Relaxed structures from a DFT study of these cases:
- an O vacancy with added H near the interface of SiO2 on the polar faces of 4H-SiC
- an O vacancy near the interface of SiO2 on the polar faces of 4H-SiC

They can include metastable forms and reference structures, such as a clean host or a free molecule. Learned potentials proposed many of the starting structures, and made any amorphous part.

A periodic cell (C91H9O62Si120, charge +2, net moment 1 μB), relaxed in HSE06:
282
Lattice="11.0972 0 0 -0.4268 11.089 0 -0.8096 0.6209 25.9901" pbc="T T T"
C 4.058 4.63 0.52
C 3.171 7.62 0.641
C 7.965 1.038 0.743
C 4.925 1.637 0.675
C 0.972 5.295 0.737
C 6.153 6.857 0.715
C 8.262 9.034 0.692
C 10.85 0.108 0.782
C 1.887 2.376 0.777
C 10.015 3.049 0.807
C 7.033 3.885 0.789
C 9.183 6.064 0.818
C 0.18 8.284 0.814
C 5.307 9.816 0.789
C 2.319 10.552 0.77
Si 2.752 5.848 1.187
Si 3.621 2.897 1.258
Si 5.737 5.123 1.308
Si 4.878 8.084 1.345
Si 7.033 10.323 1.289
Si 1.461 0.656 1.394
Si 6.599 2.172 1.362
Si 0.609 3.575 1.403
Si 8.737 4.316 1.405
Si -0.226 6.579 1.448
Si 7.852 7.319 1.352
Si 1.893 8.812 1.356
Si 9.977 9.494 1.382
Si 4.033 11.037 1.375
Si 9.633 1.36 1.515
C 2.753 5.837 3.135
C 6.597 2.144 3.246
C 3.621 2.894 3.178
C 5.729 5.105 3.205
C 7.877 7.315 3.236
C 4.879 8.068 3.225
C 1.906 8.799 3.241
C 7.035 10.306 3.202
C 1.471 0.661 3.271
C 9.604 1.382 3.346
C 0.621 3.603 3.277
C 8.737 4.351 3.275
C -0.22 6.565 3.3
C 9.998 9.514 3.264
C 4.036 11.03 3.251
Si 5.312 3.381 3.849
Si 2.343 4.121 3.83
Si 4.45 6.336 3.828
Si 6.593 8.565 3.839
Si 6.172 0.423 3.867
Si 3.186 1.172 3.863
Si 0.214 1.889 3.928
Si 8.3 2.627 3.897
Si 10.447 4.838 3.898
Si 7.439 5.59 3.857
Si 1.499 7.066 3.856
Si 9.582 7.798 3.891
Si 3.608 9.3 3.87
Si 0.619 10.018 3.883
Si 8.728 10.743 3.905
C 5.317 3.374 5.75
C 2.347 4.119 5.741
C 7.445 5.59 5.749
C 4.457 6.337 5.732
C 6.593 8.558 5.739
C 6.173 0.409 5.76
C 3.188 1.165 5.766
C 0.205 1.889 5.802
C 8.3 2.624 5.778
C 10.446 4.842 5.777
C 1.497 7.066 5.753
C 9.587 7.8 5.774
C 3.61 9.297 5.765
C 0.624 10.021 5.779
C 8.727 10.746 5.785
Si 1.486 0.66 6.401
Si 9.582 1.387 6.384
Si 6.589 2.13 6.376
Si 3.617 2.885 6.385
Si 0.644 3.621 6.379
Si 8.73 4.355 6.37
Si 5.733 5.105 6.357
Si 2.767 5.838 6.38
Si -0.213 6.572 6.368
Si 7.867 7.32 6.359
Si 4.888 8.06 6.368
Si 1.911 8.791 6.387
Si 10.014 9.524 6.396
Si 7.017 10.269 6.394
Si 4.04 11.018 6.388
C 5.731 5.106 8.245
C -0.208 6.576 8.247
C 7.866 7.325 8.238
C 1.486 0.662 8.297
C 9.582 1.383 8.26
C 6.585 2.119 8.263
C 3.619 2.878 8.29
C 0.65 3.621 8.26
C 8.734 4.351 8.253
C 2.765 5.835 8.283
C 4.891 8.057 8.269
C 1.913 8.79 8.284
C 10.017 9.528 8.285
C 7.018 10.272 8.291
C 4.04 11.013 8.292
Si 10.043 3.099 8.839
Si 6.995 3.852 8.83
Si 9.167 6.109 8.818
Si 7.879 0.91 8.907
Si 4.889 1.643 8.932
Si 1.915 2.394 8.915
Si 4.04 4.603 8.909
Si 1.057 5.34 8.9
Si 6.169 6.825 8.883
Si 3.194 7.559 8.91
Si 0.204 8.293 8.895
Si 8.303 9.037 8.893
Si 5.313 9.775 8.916
Si 2.338 10.515 8.911
Si -0.658 11.259 8.901
C 10.055 3.086 10.705
C 6.986 3.842 10.686
C 9.167 6.114 10.671
C 7.882 0.913 10.823
C 1.914 2.401 10.831
C 4.045 4.603 10.824
C 1.056 5.336 10.814
C 6.171 6.823 10.788
C 3.199 7.559 10.823
C 0.202 8.287 10.791
C 8.304 9.034 10.792
C 5.315 9.773 10.833
C 2.336 10.515 10.813
C -0.659 11.266 10.803
C 4.887 1.64 10.876
Si 8.736 4.348 11.082
Si 1.48 0.667 11.392
Si 9.59 1.418 11.433
Si 6.615 2.156 11.438
Si 0.605 3.617 11.433
Si 5.778 5.087 11.382
Si 2.766 5.835 11.438
Si -0.254 6.553 11.384
Si 7.888 7.291 11.379
Si 1.905 8.787 11.409
Si 10.019 9.531 11.38
Si 7.031 10.268 11.42
Si 3.609 2.897 11.472
Si 4.905 8.048 11.458
Si 4.036 10.986 11.47
C 8.742 4.332 12.81
C 1.487 0.669 13.284
C 5.821 5.078 13.277
C -0.282 6.522 13.293
C 7.905 7.259 13.285
C 1.887 8.782 13.298
C 10.024 9.546 13.258
C 7.043 10.251 13.311
C 9.584 1.442 13.416
C 6.634 2.179 13.387
C 0.565 3.62 13.392
C 2.783 5.846 13.351
C 4.921 8.041 13.418
C 4.026 10.962 13.444
C 3.591 2.916 13.461
Si 10.196 4.788 13.832
Si 7.646 5.429 13.788
Si 9.6 7.802 13.84
Si 6.215 0.414 13.948
Si 3.178 1.151 13.868
Si 0.213 1.88 13.949
Si 8.368 2.877 13.864
Si 5.364 3.412 13.948
Si 4.546 6.283 13.916
Si 1.419 7.055 13.883
Si 0.619 10.02 13.856
Si 8.74 10.764 13.912
Si 2.241 4.188 14.014
Si 6.67 8.51 13.954
Si 3.558 9.184 14.043
C 8.732 4.395 15.131
H 1.265 7.128 15.332
O 9.541 7.941 15.475
O 0.673 10.196 15.52
O 8.745 10.513 15.549
O 2.925 1.045 15.633
O 0.407 1.674 15.633
O 5.497 3.61 15.592
O 1.988 4.433 15.646
O 4.72 6.131 15.565
O 6.983 8.568 15.595
O 3.329 8.918 15.683
Si 8.487 9.003 16.106
Si 1.385 0.517 16.224
H 8.723 4.442 16.217
H 3.628 1.321 16.294
Si 5.145 4.889 16.508
H 10.246 1.884 16.957
Si 2.357 5.086 17.078
O 2.373 6.698 17.106
Si 3.02 8.185 17.106
O 3.839 4.482 17.413
O 4.636 1.642 17.457
O 7.208 1.725 17.618
O 6.207 5.26 17.665
O 8.733 8.965 17.682
O 9.864 1.543 17.774
O 5.755 10.314 17.784
O 1.182 11.504 17.804
O 4.447 8.025 17.856
Si 5.982 0.786 17.954
O 2.068 9.099 18.059
O 1.466 4.525 18.305
Si 8.565 2.163 18.449
O 8.668 3.774 18.562
Si 5.492 8.919 18.65
O 8.921 6.485 18.741
Si 4.369 2.391 18.931
Si 8.401 8.008 18.93
Si 1.469 10.327 18.92
O 6.777 8.049 19.009
Si 5.822 5.074 19.258
O 2.869 2.545 19.372
O 5.366 3.504 19.427
Si 8.652 5.088 19.527
O 5.244 0.983 19.564
Si 1.783 3.737 19.687
H 4.769 5.961 19.734
O 0.115 10.051 19.718
O 8.267 1.411 19.837
O 4.87 9.454 20.039
O 2.602 10.805 20.014
O 7.159 5.218 20.142
O 0.432 3.043 20.202
O 9.039 8.662 20.242
Si 4.134 10.787 20.508
O 9.727 4.889 20.698
O 2.403 4.673 20.861
Si -0.991 9.702 20.863
Si 8.738 1.185 21.366
Si -0.549 3.658 21.358
O 9.301 11 21.387
O 9.539 2.508 21.801
O 1.057 6.715 21.757
O 4.525 11.105 22
O -0.239 8.998 22.091
O 7.384 1.035 22.238
Si 1.666 5.28 22.195
O 0.426 4.252 22.509
Si 0.199 7.623 22.795
Si 6.081 0.554 23.079
O 9.98 6.773 23.226
O 2.561 5.532 23.5
O 5.26 1.604 23.934
O 8.852 4.446 24.121
O 1.157 7.908 24.061
O 4.061 3.693 24.226
O 6.116 10.568 24.156
O 9.791 2.034 24.343
O 5.081 5.977 24.331
O 3.943 8.175 24.278
O 6.685 8.22 24.306
O 2.388 10.105 24.336
O 8.673 10.413 24.34
O 2.635 1.557 24.375
O -0.004 11.219 24.355
Si 9.597 5.864 24.506
Si 3.679 5.175 24.633
Si 4.056 2.215 24.8
Si 5.322 7.499 24.844
Si 2.452 8.556 24.789
Si 7.292 9.672 24.824
Si 1.499 11.303 24.922
Si 9.635 11.626 24.917
Si 8.819 3.113 25.078
O -0.087 5.665 25.314
O 7.483 2.106 25.354
O 8.555 6.746 25.376
H 0.998 3.008 25.673
H 6.26 4.496 25.685
H -0.646 8.857 25.71
H 4.468 10.448 25.686

A periodic cell (C91H9O62Si120, net moment 1 μB), relaxed in HSE06:
282
Lattice="11.0972 0 0 -0.4268 11.089 0 -0.8096 0.6209 25.9901" pbc="T T T"
C 4.049 4.626 0.508
C 3.156 7.621 0.632
C 7.954 1.044 0.749
C 4.931 1.625 0.658
C 0.961 5.295 0.736
C 6.143 6.857 0.712
C 8.259 9.033 0.704
C 10.841 0.114 0.777
C 1.879 2.378 0.776
C 10.005 3.048 0.804
C 7.024 3.888 0.793
C 9.177 6.067 0.813
C 0.173 8.288 0.817
C 5.298 9.813 0.791
C 2.309 10.559 0.772
Si 3.622 2.892 1.243
Si 2.743 5.847 1.181
Si 5.725 5.125 1.303
Si 4.866 8.082 1.34
Si 7.025 10.325 1.287
Si 1.451 0.659 1.394
Si 6.589 2.174 1.367
Si 0.598 3.575 1.401
Si 8.729 4.319 1.403
Si -0.234 6.582 1.448
Si 7.844 7.32 1.353
Si 1.886 8.816 1.354
Si 9.97 9.499 1.384
Si 4.027 11.039 1.373
Si 9.625 1.364 1.513
C 2.745 5.841 3.135
C 3.615 2.897 3.172
C 5.72 5.11 3.205
C 7.869 7.318 3.238
C 4.871 8.071 3.225
C 1.899 8.803 3.242
C 7.027 10.312 3.204
C 1.462 0.668 3.272
C 9.595 1.389 3.347
C 6.588 2.152 3.251
C 0.612 3.608 3.278
C 8.729 4.357 3.275
C -0.228 6.57 3.301
C 9.991 9.521 3.267
C 4.029 11.035 3.252
Si 2.335 4.124 3.832
Si 4.443 6.34 3.834
Si 6.586 8.57 3.844
Si 6.165 0.43 3.873
Si 3.18 1.179 3.865
Si 0.204 1.895 3.933
Si 8.291 2.634 3.903
Si 5.303 3.387 3.855
Si 10.438 4.843 3.905
Si 7.431 5.595 3.864
Si 1.491 7.07 3.861
Si 9.574 7.803 3.895
Si 3.601 9.306 3.872
Si 0.612 10.025 3.886
Si 8.719 10.752 3.91
C 2.337 4.126 5.745
C 4.452 6.343 5.739
C 6.588 8.566 5.744
C 6.166 0.422 5.765
C 3.182 1.176 5.766
C 0.196 1.898 5.806
C 8.291 2.635 5.784
C 5.308 3.383 5.756
C 10.436 4.849 5.783
C 7.438 5.597 5.757
C 1.488 7.073 5.758
C 9.58 7.808 5.777
C 3.605 9.306 5.765
C 0.618 10.032 5.779
C 8.719 10.76 5.789
Si 1.481 0.671 6.408
Si 9.574 1.402 6.4
Si 6.58 2.144 6.395
Si 3.608 2.896 6.397
Si 0.633 3.629 6.394
Si 8.721 4.363 6.388
Si 5.728 5.111 6.377
Si 2.76 5.845 6.391
Si -0.224 6.578 6.383
Si 7.864 7.327 6.377
Si 4.882 8.07 6.378
Si 1.906 8.801 6.393
Si 10.006 9.534 6.398
Si 7.01 10.281 6.401
Si 4.034 11.028 6.397
C 1.484 0.678 8.295
C 9.574 1.404 8.274
C 6.577 2.138 8.282
C 3.61 2.892 8.297
C 0.635 3.631 8.273
C 8.725 4.359 8.266
C 5.732 5.112 8.264
C 2.761 5.845 8.286
C -0.222 6.583 8.262
C 7.865 7.333 8.257
C 4.886 8.071 8.272
C 1.909 8.805 8.28
C 10.009 9.542 8.275
C 7.009 10.286 8.289
C 4.034 11.027 8.292
Si 7.868 0.921 8.925
Si 1.905 2.412 8.935
Si 10.026 3.124 8.882
Si 7.001 3.865 8.88
Si 4.038 4.614 8.931
Si 1.054 5.349 8.915
Si 9.155 6.1 8.861
Si 6.161 6.838 8.897
Si 3.188 7.572 8.918
Si 0.197 8.31 8.891
Si 8.294 9.059 8.902
Si 5.306 9.793 8.932
Si 2.336 10.531 8.924
Si -0.66 11.272 8.897
Si 4.876 1.655 8.951
C 6.995 3.849 10.748
C 9.152 6.093 10.725
C 7.871 0.925 10.829
C 1.903 2.428 10.843
C 10.035 3.112 10.756
C 4.049 4.619 10.839
C 1.057 5.348 10.815
C 6.164 6.843 10.787
C 3.194 7.576 10.821
C 0.197 8.31 10.768
C 8.294 9.069 10.79
C 5.306 9.796 10.84
C 2.338 10.537 10.816
C -0.654 11.279 10.773
C 4.866 1.652 10.876
Si 8.723 4.338 11.262
Si 1.476 0.688 11.404
Si 9.598 1.406 11.428
Si 5.782 5.112 11.416
Si -0.245 6.579 11.369
Si 7.882 7.326 11.369
Si 1.898 8.81 11.411
Si 10.019 9.556 11.37
Si 6.582 2.144 11.469
Si 3.601 2.913 11.511
Si 0.597 3.64 11.478
Si 2.766 5.852 11.452
Si 4.9 8.071 11.469
Si 7.009 10.295 11.464
Si 4.03 11.008 11.52
C 8.718 4.285 13.046
C -0.257 6.576 13.23
C 7.91 7.33 13.228
C 10.032 9.569 13.23
C 1.478 0.699 13.257
C 9.606 1.393 13.346
C 5.839 5.124 13.301
C 1.883 8.813 13.282
C 6.576 2.141 13.385
C 0.552 3.659 13.441
C 2.784 5.871 13.352
C 4.92 8.073 13.407
C 7.007 10.3 13.367
C 3.595 2.941 13.47
C 4.018 10.989 13.477
Si 9.617 7.838 13.8
Si 8.321 2.666 13.864
Si 10.233 4.916 13.904
Si 7.661 5.568 13.858
Si 4.546 6.321 13.917
Si 1.426 7.091 13.869
Si 6.674 8.542 13.95
Si 0.622 10.061 13.866
Si 8.744 10.757 13.9
Si 3.15 1.169 13.973
Si 0.21 1.884 13.976
Si 5.368 3.444 13.967
Si 2.252 4.206 14.041
Si 3.547 9.22 14.041
Si 6.156 0.44 14.152
H 8.422 2.839 15.327
C 8.951 5.346 15.271
H 1.239 7.141 15.313
O 9.608 8.002 15.425
O 4.758 6.198 15.545
O 0.666 10.218 15.509
O 8.748 10.531 15.537
O 2.913 1.063 15.597
O 0.384 1.648 15.635
O 5.547 3.674 15.595
O 7.043 8.532 15.572
O 1.992 4.466 15.654
O 3.311 8.929 15.653
Si 8.532 9.014 16.095
Si 1.494 0.549 16.209
H 8.976 5.504 16.34
Si 5.18 4.964 16.508
Si 6.168 0.685 16.773
H 10.348 1.722 17.034
Si 2.381 5.123 17.085
O 2.36 6.734 17.06
Si 3.024 8.211 17.095
O 7.427 1.629 17.178
O 3.876 4.604 17.388
O 4.879 1.413 17.506
O 5.926 10.3 17.485
O 6.259 5.366 17.629
O 8.822 8.931 17.656
O 4.466 8.087 17.795
O 1.187 11.485 17.807
O 9.97 1.507 17.896
O 2.034 9.079 18.028
Si 8.527 2.082 18.277
O 1.5 4.56 18.315
O 8.61 3.714 18.379
Si 5.562 9.051 18.465
O 8.918 6.421 18.621
Si 4.594 2.169 18.924
Si 8.397 7.944 18.86
O 6.789 8.089 18.89
Si 1.458 10.304 18.912
O 3.047 2.596 19.148
O 5.559 3.413 19.188
Si 5.888 4.989 19.201
Si 8.679 4.993 19.377
Si 1.927 3.654 19.604
O 8.122 1.413 19.699
O 0.064 9.997 19.653
H 4.819 5.808 19.762
O 4.949 9.616 19.835
O 4.995 1.144 20.092
O 0.597 2.905 20.146
O 7.232 5.166 20.088
O 2.535 10.631 20.096
O 9.056 8.504 20.21
O 9.82 4.742 20.484
Si 4.099 10.772 20.543
O 2.453 4.596 20.847
Si 10.065 9.628 20.779
Si 8.645 1.119 21.195
Si -0.489 3.515 21.195
O 9.177 10.899 21.241
O 9.559 2.386 21.644
O 1.064 6.651 21.745
O -0.263 8.964 22.042
Si 1.652 5.187 22.137
O 4.535 10.703 22.102
O 7.337 0.946 22.157
O 0.395 4.168 22.408
Si 0.204 7.596 22.741
Si 5.617 11.518 23.008
O 9.986 6.752 23.211
O 2.515 5.418 23.492
O 5.199 1.528 23.815
O 1.159 7.902 24.019
O 8.818 4.457 24.132
O 6.156 10.626 24.231
O 9.736 2.03 24.326
O 4.162 3.688 24.255
O 5.047 5.999 24.314
O 3.931 8.201 24.284
O 6.67 8.233 24.311
O 2.362 10.118 24.347
O 2.62 1.589 24.389
O 8.701 10.378 24.357
O -0.011 11.258 24.352
Si 9.591 5.864 24.493
Si 3.668 5.153 24.606
Si 4.086 2.187 24.758
Si 5.303 7.513 24.835
Si 2.43 8.563 24.769
Si 7.299 9.674 24.834
Si 1.488 11.327 24.92
Si 9.619 11.632 24.903
Si 8.783 3.116 25.07
O -0.1 5.658 25.315
O 7.431 2.138 25.361
O 8.563 6.764 25.372
H 0.986 3.009 25.672
H 6.243 4.494 25.688
H -0.656 8.862 25.712
H 4.463 10.448 25.688

A periodic cell (C91H9O62Si120, charge -1), relaxed in HSE06:
282
Lattice="11.0972 0 0 -0.4268 11.089 0 -0.8096 0.6209 25.9901" pbc="T T T"
C 4.048 4.623 0.508
C 3.156 7.617 0.632
C 7.955 1.04 0.748
C 4.931 1.622 0.657
C 0.961 5.292 0.736
C 6.143 6.854 0.711
C 8.258 9.03 0.702
C 10.841 0.11 0.776
C 1.879 2.374 0.775
C 10.005 3.045 0.803
C 7.024 3.884 0.791
C 9.177 6.063 0.811
C 0.172 8.284 0.816
C 5.299 9.81 0.789
C 2.31 10.555 0.772
Si 3.621 2.888 1.246
Si 2.743 5.843 1.184
Si 5.725 5.121 1.305
Si 4.866 8.078 1.342
Si 7.025 10.321 1.289
Si 1.451 0.656 1.396
Si 6.59 2.17 1.369
Si 0.599 3.572 1.403
Si 8.729 4.315 1.404
Si -0.234 6.578 1.45
Si 7.843 7.317 1.354
Si 1.886 8.812 1.356
Si 9.97 9.496 1.386
Si 4.028 11.036 1.375
Si 9.625 1.36 1.515
C 2.745 5.837 3.135
C 6.588 2.148 3.25
C 3.616 2.893 3.171
C 5.72 5.106 3.204
C 7.869 7.314 3.236
C 4.871 8.067 3.224
C 1.899 8.799 3.241
C 7.027 10.308 3.203
C 1.462 0.663 3.271
C 9.595 1.385 3.345
C 0.612 3.604 3.276
C 8.729 4.353 3.273
C -0.228 6.566 3.299
C 9.991 9.517 3.266
C 4.03 11.031 3.25
Si 2.335 4.12 3.836
Si 4.443 6.336 3.837
Si 6.586 8.566 3.847
Si 6.165 0.426 3.876
Si 3.18 1.174 3.868
Si 0.204 1.891 3.936
Si 8.292 2.63 3.907
Si 5.304 3.383 3.859
Si 10.438 4.839 3.908
Si 7.431 5.591 3.867
Si 1.491 7.066 3.865
Si 9.574 7.798 3.898
Si 3.601 9.302 3.876
Si 0.612 10.021 3.889
Si 8.719 10.748 3.912
C 2.337 4.121 5.743
C 4.452 6.339 5.738
C 6.588 8.561 5.743
C 6.166 0.418 5.764
C 3.182 1.171 5.764
C 0.197 1.893 5.804
C 8.291 2.631 5.782
C 5.308 3.379 5.755
C 10.436 4.845 5.781
C 7.438 5.593 5.755
C 1.488 7.069 5.757
C 9.58 7.803 5.775
C 3.606 9.301 5.764
C 0.618 10.027 5.777
C 8.719 10.755 5.787
Si 1.481 0.666 6.413
Si 9.574 1.397 6.405
Si 6.581 2.14 6.4
Si 3.608 2.891 6.402
Si 0.633 3.624 6.399
Si 8.722 4.359 6.394
Si 5.729 5.106 6.382
Si 2.76 5.84 6.396
Si -0.224 6.573 6.389
Si 7.864 7.322 6.383
Si 4.883 8.065 6.383
Si 1.906 8.796 6.398
Si 10.006 9.529 6.403
Si 7.01 10.276 6.406
Si 4.034 11.024 6.401
C 1.484 0.672 8.293
C 9.574 1.399 8.273
C 6.577 2.133 8.28
C 3.61 2.887 8.294
C 0.635 3.627 8.271
C 8.725 4.356 8.265
C 5.732 5.108 8.262
C 2.761 5.84 8.285
C -0.221 6.577 8.262
C 7.866 7.328 8.256
C 4.886 8.066 8.272
C 1.909 8.8 8.279
C 10.009 9.536 8.272
C 7.009 10.281 8.287
C 4.035 11.021 8.29
Si 7.868 0.916 8.929
Si 1.905 2.406 8.941
Si 10.027 3.12 8.889
Si 7.003 3.861 8.887
Si 4.039 4.609 8.937
Si 1.054 5.343 8.922
Si 9.155 6.096 8.873
Si 6.162 6.831 8.906
Si 3.188 7.566 8.925
Si 0.197 8.305 8.898
Si 8.295 9.053 8.91
Si 5.307 9.787 8.938
Si 2.336 10.526 8.928
Si -0.66 11.265 8.903
Si 4.876 1.65 8.955
C 6.997 3.846 10.746
C 9.154 6.092 10.729
C 7.871 0.92 10.825
C 1.902 2.421 10.84
C 10.037 3.108 10.753
C 4.051 4.613 10.836
C 1.058 5.341 10.812
C 6.165 6.836 10.789
C 3.195 7.571 10.821
C 0.197 8.305 10.766
C 8.293 9.064 10.789
C 5.306 9.79 10.84
C 2.338 10.531 10.814
C -0.654 11.269 10.771
C 4.866 1.646 10.87
Si 8.725 4.337 11.282
Si 1.473 0.681 11.408
Si 9.6 1.403 11.43
Si 5.787 5.106 11.435
Si -0.241 6.573 11.385
Si 7.88 7.322 11.39
Si 1.896 8.804 11.415
Si 10.017 9.544 11.387
Si 6.583 2.143 11.471
Si 3.6 2.908 11.513
Si 0.594 3.637 11.496
Si 2.767 5.844 11.457
Si 4.903 8.063 11.477
Si 7.011 10.291 11.468
Si 4.031 11.003 11.522
C 8.717 4.265 13.05
C -0.237 6.562 13.228
C 7.892 7.33 13.235
C 10.024 9.541 13.239
C 1.475 0.687 13.257
C 9.611 1.385 13.329
C 5.844 5.117 13.305
C 1.885 8.808 13.282
C 6.572 2.136 13.374
C 0.553 3.652 13.439
C 2.788 5.863 13.351
C 4.919 8.068 13.411
C 7.005 10.3 13.366
C 3.595 2.931 13.463
C 4.018 10.983 13.475
Si 9.604 7.773 13.848
Si 8.324 2.66 13.874
Si 7.72 5.558 13.937
Si 4.556 6.306 13.913
Si 1.426 7.081 13.86
Si 6.681 8.539 13.949
Si 0.609 10.046 13.865
Si 8.749 10.755 13.892
Si 3.147 1.163 13.967
Si 0.207 1.885 13.967
Si 5.372 3.443 13.959
Si 2.245 4.195 14.031
Si 10.19 4.924 13.973
Si 3.546 9.214 14.037
Si 6.158 0.444 14.14
H 8.389 2.686 15.335
C 8.975 5.385 15.266
H 1.252 7.141 15.306
O 4.752 6.192 15.547
O 9.653 8.094 15.452
O 0.671 10.213 15.51
O 8.728 10.579 15.538
O 2.914 1.061 15.594
O 0.382 1.644 15.63
O 5.52 3.652 15.596
O 7.054 8.554 15.575
O 2.012 4.456 15.651
O 3.313 8.934 15.655
Si 8.537 9.059 16.096
Si 1.492 0.549 16.198
H 9.096 5.877 16.217
Si 5.186 4.954 16.5
Si 6.156 0.697 16.767
H 10.334 1.733 17.012
Si 2.39 5.12 17.076
O 2.36 6.732 17.067
Si 3.022 8.209 17.088
O 7.403 1.639 17.205
O 3.884 4.606 17.399
O 4.865 1.421 17.514
O 5.906 10.312 17.488
O 6.257 5.36 17.63
O 8.802 8.979 17.669
O 4.46 8.088 17.799
O 1.187 11.486 17.801
O 9.965 1.525 17.881
O 2.034 9.077 18.032
Si 8.524 2.095 18.273
O 1.506 4.564 18.312
O 8.604 3.72 18.408
Si 5.554 9.058 18.46
O 8.92 6.452 18.635
Si 4.591 2.178 18.927
Si 8.388 7.972 18.856
O 6.78 8.1 18.896
Si 1.459 10.308 18.902
O 3.042 2.595 19.165
O 5.551 3.422 19.214
Si 5.882 4.999 19.197
Si 8.672 5.018 19.37
Si 1.923 3.661 19.6
O 8.135 1.408 19.699
O 0.067 10.004 19.656
H 4.814 5.82 19.761
O 4.942 9.617 19.837
O 4.995 1.151 20.098
O 0.587 2.923 20.147
O 7.226 5.189 20.086
O 2.532 10.639 20.094
O 9.039 8.535 20.215
O 9.813 4.772 20.488
Si 4.096 10.778 20.537
O 2.448 4.601 20.85
Si 10.064 9.644 20.778
Si 8.65 1.133 21.194
Si -0.501 3.54 21.188
O 9.197 10.922 21.262
O 9.548 2.412 21.648
O 1.067 6.661 21.748
O -0.267 8.969 22.044
Si 1.649 5.193 22.136
O 4.533 10.708 22.101
O 7.342 0.952 22.159
O 0.386 4.183 22.409
Si 0.2 7.602 22.739
Si 5.618 11.52 23.001
O 9.985 6.754 23.212
O 2.512 5.42 23.494
O 5.202 1.528 23.818
O 1.154 7.905 24.022
O 8.82 4.454 24.133
O 6.157 10.624 24.225
O 9.739 2.027 24.327
O 4.156 3.685 24.253
O 5.045 5.995 24.313
O 3.928 8.195 24.284
O 6.667 8.23 24.311
O 2.364 10.115 24.348
O 2.621 1.584 24.389
O 8.701 10.375 24.357
O -0.01 11.254 24.352
Si 9.592 5.863 24.491
Si 3.665 5.151 24.606
Si 4.087 2.184 24.758
Si 5.301 7.509 24.836
Si 2.428 8.56 24.771
Si 7.297 9.673 24.833
Si 1.489 11.324 24.922
Si 9.619 11.628 24.903
Si 8.785 3.113 25.07
O -0.099 5.656 25.314
O 7.434 2.135 25.36
O 8.562 6.76 25.371
H 0.986 3.005 25.672
H 6.243 4.491 25.687
H -0.656 8.858 25.712
H 4.464 10.444 25.686
